Relaxed structures from a DFT study of one Au atom on free-standing pristine monolayer 1H-WSe2, at 4% biaxial tension

They can include metastable forms and reference structures, such as a clean host or a free molecule. Learned potentials proposed many of the starting structures, and made any amorphous part.

A slab (AuSe54W27, net moment 1 μB), relaxed in r2SCAN+rVV10:
82
Lattice="15.4402 8.9144 0 -15.4402 8.9144 0 0 0 17" pbc="T T F"
Se -1.717 0.992 5.871
Se 1.716 0.992 5.87
Se -6.863 3.962 5.862
Se -3.432 3.966 5.861
Se 0 3.961 5.868
Se 3.431 3.966 5.864
Se 6.862 3.962 5.864
Se -12.011 6.935 5.868
Se -8.58 6.934 5.864
Se -5.148 6.934 5.861
Se -1.715 6.931 5.864
Se 1.716 6.932 5.865
Se 5.147 6.935 5.863
Se 8.578 6.934 5.865
Se 12.009 6.934 5.867
Se -10.291 9.904 5.862
Se -6.863 9.905 5.862
Se -3.433 9.903 5.86
Se -0.001 9.904 5.861
Se 3.431 9.904 5.861
Se 6.861 9.905 5.862
Se 10.289 9.903 5.861
Se -5.147 12.878 5.864
Se -1.719 12.874 5.86
Se 1.719 12.874 5.859
Se 5.145 12.878 5.864
Se 0 15.846 5.869
W -3.443 1.987 7.478
W 0 1.983 7.493
W 3.441 1.986 7.48
W -8.578 4.952 7.484
W -5.147 4.955 7.483
W -1.715 4.951 7.488
W 1.714 4.952 7.489
W 5.148 4.956 7.485
W 8.577 4.952 7.486
W -13.725 7.925 7.492
W -10.294 7.925 7.487
W -6.862 7.924 7.483
W -3.433 7.923 7.483
W 0 7.925 7.484
W 3.432 7.924 7.484
W 6.861 7.925 7.485
W 10.293 7.924 7.487
W 13.723 7.922 7.491
W -8.577 10.895 7.484
W -5.147 10.894 7.483
W -1.718 10.893 7.482
W 1.716 10.894 7.482
W 5.146 10.895 7.483
W 8.575 10.895 7.483
W -3.432 13.868 7.486
W 0 13.854 7.477
W 3.43 13.867 7.487
Se -1.71 0.986 9.113
Se 1.709 0.987 9.116
Se -6.862 3.963 9.104
Se -3.435 3.963 9.105
Se -0.001 3.964 9.115
Se 3.433 3.964 9.107
Se 6.862 3.962 9.106
Se -12.008 6.933 9.112
Se -8.577 6.933 9.106
Se -5.147 6.935 9.105
Se -1.717 6.935 9.105
Se 1.716 6.936 9.106
Se 5.147 6.935 9.107
Se 8.576 6.933 9.107
Se 12.007 6.932 9.113
Se -10.291 9.906 9.107
Se -6.862 9.905 9.105
Se -3.432 9.904 9.104
Se -0.001 9.906 9.104
Se 3.431 9.905 9.105
Se 6.861 9.906 9.106
Se 10.289 9.906 9.106
Se -5.147 12.875 9.106
Se -1.716 12.872 9.104
Se 1.715 12.873 9.105
Se 5.147 12.876 9.105
Se -0.001 15.855 9.114
Au 15.399 8.896 11.141

A slab (AuSe54W27, net moment 1 μB), relaxed in r2SCAN+rVV10:
82
Lattice="15.4402 8.9144 0 -15.4402 8.9144 0 0 0 17" pbc="T T F"
Se -0.001 3.945 5.806
Se -3.433 3.952 5.799
Se 3.432 3.952 5.799
Se -8.579 6.92 5.802
Se -5.149 6.92 5.801
Se -1.716 6.917 5.802
Se 1.715 6.917 5.802
Se 5.147 6.92 5.801
Se 8.577 6.92 5.802
Se -13.724 9.897 5.799
Se -10.291 9.891 5.801
Se -6.862 9.891 5.801
Se -3.433 9.888 5.801
Se -0.001 9.887 5.803
Se 3.432 9.888 5.801
Se 6.86 9.891 5.801
Se 10.29 9.891 5.801
Se 13.723 9.897 5.799
Se -8.577 12.863 5.801
Se -5.145 12.863 5.804
Se -1.719 12.855 5.798
Se 1.717 12.855 5.798
Se 5.144 12.863 5.804
Se 8.575 12.863 5.801
Se -3.435 15.834 5.801
Se -0.001 15.831 5.813
Se 3.433 15.834 5.801
W -0.001 1.964 7.429
W -5.149 4.939 7.422
W -1.718 4.937 7.424
W 1.716 4.937 7.424
W 5.148 4.939 7.422
W -13.714 7.921 7.422
W -10.294 7.909 7.424
W -6.863 7.911 7.423
W -3.432 7.908 7.423
W -0.001 7.907 7.424
W 3.431 7.908 7.423
W 6.862 7.911 7.423
W 10.293 7.909 7.424
W 13.713 7.921 7.422
W -12.006 10.887 7.417
W -8.576 10.882 7.422
W -5.147 10.88 7.423
W -1.719 10.877 7.423
W 1.718 10.877 7.423
W 5.145 10.88 7.423
W 8.575 10.882 7.422
W 12.005 10.887 7.417
W -0.001 13.829 7.416
W -6.863 13.854 7.423
W -3.428 13.855 7.425
W 3.426 13.855 7.425
W 6.861 13.854 7.423
Se -3.434 3.949 9.044
Se -0.001 3.947 9.047
Se 3.433 3.949 9.044
Se -8.578 6.92 9.045
Se -5.148 6.919 9.044
Se -1.717 6.918 9.045
Se 1.715 6.918 9.045
Se 5.147 6.919 9.044
Se 8.577 6.92 9.045
Se -10.293 9.893 9.042
Se -6.863 9.891 9.045
Se -3.433 9.888 9.045
Se -0.001 9.887 9.043
Se 3.432 9.888 9.045
Se 6.861 9.891 9.045
Se 10.292 9.893 9.042
Se -8.578 12.862 9.044
Se -5.146 12.863 9.043
Se -1.718 12.855 9.045
Se 1.716 12.855 9.045
Se 5.145 12.863 9.043
Se 8.576 12.862 9.044
Se -3.433 15.836 9.049
Se 3.431 15.836 9.049
Se -0.001 15.857 9.027
Se -13.722 9.892 9.05
Se 13.721 9.892 9.05
Au -0.001 17.163 11.202

A slab (AuSe54W27, net moment 1 μB), relaxed in r2SCAN+rVV10:
82
Lattice="15.4402 8.9144 0 -15.4402 8.9144 0 0 0 17" pbc="T T F"
Se -3.424 3.944 5.797
Se 0.015 3.947 5.811
Se 3.451 3.947 5.796
Se -8.567 6.919 5.799
Se -5.135 6.92 5.798
Se -1.705 6.919 5.798
Se 1.734 6.923 5.796
Se 5.163 6.919 5.801
Se 8.593 6.918 5.8
Se -13.711 9.886 5.798
Se -10.283 9.89 5.802
Se -6.85 9.89 5.799
Se -3.419 9.888 5.8
Se 0.013 9.886 5.802
Se 3.446 9.891 5.799
Se 6.877 9.89 5.8
Se 10.309 9.89 5.804
Se 13.733 9.885 5.797
Se -8.562 12.861 5.799
Se -5.134 12.859 5.799
Se -1.702 12.858 5.799
Se 1.729 12.859 5.799
Se 5.159 12.861 5.799
Se 8.587 12.859 5.797
Se -3.421 15.828 5.797
Se 0.014 15.829 5.799
Se 3.443 15.831 5.8
W 0.009 1.949 7.42
W -5.14 4.936 7.415
W -1.718 4.941 7.42
W 1.749 4.948 7.414
W 5.165 4.936 7.421
W -10.282 7.907 7.421
W -6.851 7.909 7.42
W -3.418 7.908 7.422
W 0.013 7.903 7.422
W 3.446 7.912 7.421
W 6.878 7.909 7.421
W 10.308 7.907 7.422
W -12 10.882 7.423
W -8.564 10.881 7.421
W -5.134 10.878 7.421
W -1.704 10.879 7.421
W 1.73 10.879 7.421
W 5.161 10.88 7.421
W 8.591 10.881 7.422
W 12.025 10.881 7.427
W -3.418 13.849 7.42
W 0.013 13.848 7.42
W -6.848 13.851 7.421
W 3.443 13.85 7.421
W 6.874 13.852 7.42
W -1.706 16.817 7.415
W 1.729 16.822 7.422
Se -3.421 3.948 9.048
Se -0.007 3.934 9.024
Se 3.451 3.948 9.043
Se -8.566 6.918 9.042
Se -5.136 6.917 9.04
Se -1.705 6.917 9.047
Se 1.734 6.922 9.043
Se 5.163 6.919 9.041
Se 8.592 6.918 9.043
Se -13.713 9.887 9.047
Se -10.282 9.89 9.041
Se -6.85 9.889 9.043
Se -3.419 9.889 9.043
Se 0.013 9.887 9.041
Se 3.446 9.892 9.043
Se 6.876 9.89 9.043
Se 10.307 9.889 9.045
Se 13.738 9.885 9.048
Se -8.561 12.86 9.043
Se -5.133 12.86 9.042
Se -1.702 12.859 9.042
Se 1.728 12.859 9.043
Se 5.16 12.861 9.042
Se 8.589 12.862 9.042
Se -3.418 15.829 9.042
Se 0.011 15.83 9.04
Se 3.444 15.831 9.043
Au -1.129 3.292 11.204

A slab (AuSe54W27, net moment 1 μB), relaxed in r2SCAN+rVV10:
82
Lattice="15.4402 8.9144 0 -15.4402 8.9144 0 0 0 17" pbc="T T F"
Se 0.41 15.407 6.691
Se -1.914 1.497 6.754
Se 0 4.159 6.894
Se -3.479 4.276 6.894
Se 8.377 6.795 6.891
Se 11.806 6.821 6.925
Se -13.653 9.903 6.852
Se 1.889 12.706 6.948
Se 3.64 15.716 6.886
Se -6.818 3.938 6.987
Se 3.405 3.954 6.953
Se -8.513 6.892 6.975
Se 5.109 6.887 6.981
Se -5.161 7.026 6.984
Se 1.725 6.979 6.969
Se -1.706 7.058 6.974
Se 3.51 9.841 6.977
Se 10.366 9.812 7.013
Se -10.291 9.85 6.954
Se -6.89 9.891 6.978
Se -3.438 9.943 6.988
Se 0.029 9.925 6.98
Se 6.917 9.857 6.989
Se -8.652 12.802 6.974
Se -5.248 12.807 6.959
Se 5.256 12.794 6.975
Se -1.708 12.88 6.998
Au -0.521 17.481 7.685
W 1.925 16.661 8.449
W -0.016 2.197 8.464
W 12.334 8.759 8.497
W -12.021 10.862 8.545
W -3.458 2.428 8.57
W -8.514 4.916 8.607
W 5.1 4.904 8.597
W 1.702 4.998 8.575
W -5.161 5.06 8.611
W -1.722 5.089 8.581
W 9.978 7.656 8.581
W -10.239 7.859 8.579
W -6.869 7.944 8.616
W 3.442 7.896 8.611
W 6.825 7.858 8.61
W -3.435 7.99 8.613
W 0.024 7.974 8.604
W -8.618 10.84 8.599
W 1.809 10.808 8.606
W 5.214 10.829 8.612
W -5.192 10.878 8.611
W -1.701 10.904 8.604
W 8.63 10.859 8.605
W 0.19 13.698 8.567
W -6.963 13.804 8.602
W -3.552 13.764 8.579
W 3.551 13.785 8.576
Se -13.791 9.822 10.044
Se 0.172 15.647 10.039
Se -1.788 1.293 10.141
Se 10.412 9.812 10.139
Se 3.378 3.909 10.194
Se -0.003 4.045 10.193
Se -8.551 6.902 10.232
Se 1.717 6.943 10.228
Se 5.109 6.873 10.235
Se 11.895 6.878 10.157
Se -5.158 7.018 10.247
Se -1.697 7.028 10.229
Se 3.502 9.847 10.248
Se -10.346 9.853 10.198
Se -6.902 9.9 10.243
Se -3.432 9.95 10.234
Se 0.028 9.927 10.233
Se 6.925 9.858 10.232
Se -8.658 12.8 10.227
Se -5.229 12.831 10.238
Se 1.861 12.76 10.218
Se 5.229 12.817 10.227
Se 8.622 12.847 10.233
Se -1.695 12.909 10.174
Se 3.519 15.77 10.197
Se -3.446 4.224 10.289
Se 8.405 6.8 10.309

A slab (AuSe54W27, net moment 1 μB), relaxed in r2SCAN+rVV10:
82
Lattice="15.4402 8.9144 0 -15.4402 8.9144 0 0 0 17" pbc="T T F"
Se -3.436 4.225 6.712
Se 8.416 6.802 6.69
Se -6.808 3.935 6.767
Se 3.389 3.911 6.806
Se 0.007 4.047 6.808
Se -8.541 6.903 6.768
Se 1.727 6.945 6.771
Se 5.119 6.875 6.764
Se 11.906 6.88 6.844
Se -5.147 7.019 6.751
Se -1.687 7.03 6.771
Se 3.512 9.849 6.751
Se -10.336 9.855 6.801
Se -6.892 9.902 6.755
Se 0.038 9.93 6.767
Se 6.936 9.861 6.767
Se -3.422 9.952 6.765
Se -8.648 12.803 6.772
Se -5.218 12.833 6.76
Se 1.871 12.762 6.782
Se 5.239 12.819 6.772
Se -1.685 12.911 6.826
Se 3.529 15.772 6.803
Se -1.778 1.294 6.861
Se 10.423 9.814 6.861
Se -13.78 9.825 6.957
Se 0.182 15.65 6.963
W -3.447 2.429 8.43
W -8.504 4.918 8.392
W 5.11 4.906 8.402
W 1.712 5.001 8.425
W -5.151 5.062 8.389
W -1.712 5.091 8.419
W 9.988 7.658 8.419
W -10.228 7.861 8.42
W -6.859 7.946 8.383
W 3.452 7.898 8.388
W 6.835 7.86 8.389
W -3.425 7.992 8.386
W 0.034 7.976 8.395
W -8.608 10.842 8.4
W 1.819 10.81 8.394
W 5.224 10.831 8.387
W -5.182 10.88 8.388
W -1.691 10.906 8.395
W 8.641 10.861 8.394
W 0.2 13.7 8.433
W -6.953 13.806 8.397
W -3.542 13.765 8.42
W 3.562 13.787 8.423
W -0.005 2.199 8.538
W 12.344 8.76 8.505
W -12.01 10.864 8.455
W 1.936 16.663 8.552
Au -0.509 17.484 9.316
Se -6.808 3.94 10.013
Se 3.416 3.957 10.047
Se -8.503 6.894 10.024
Se 5.12 6.889 10.018
Se -5.151 7.029 10.015
Se 1.735 6.981 10.03
Se -1.696 7.061 10.025
Se 3.52 9.843 10.022
Se 10.376 9.813 9.987
Se -10.279 9.852 10.046
Se -6.88 9.893 10.021
Se -3.428 9.945 10.011
Se 0.039 9.927 10.02
Se 6.927 9.859 10.01
Se -8.641 12.804 10.025
Se -5.238 12.808 10.04
Se 5.266 12.795 10.024
Se -1.698 12.882 10.002
Se 0.01 4.162 10.106
Se -3.469 4.278 10.106
Se 8.387 6.797 10.108
Se 11.815 6.822 10.075
Se -13.64 9.905 10.149
Se 1.9 12.707 10.052
Se 3.651 15.717 10.114
Se -1.904 1.5 10.247
Se 0.421 15.409 10.31
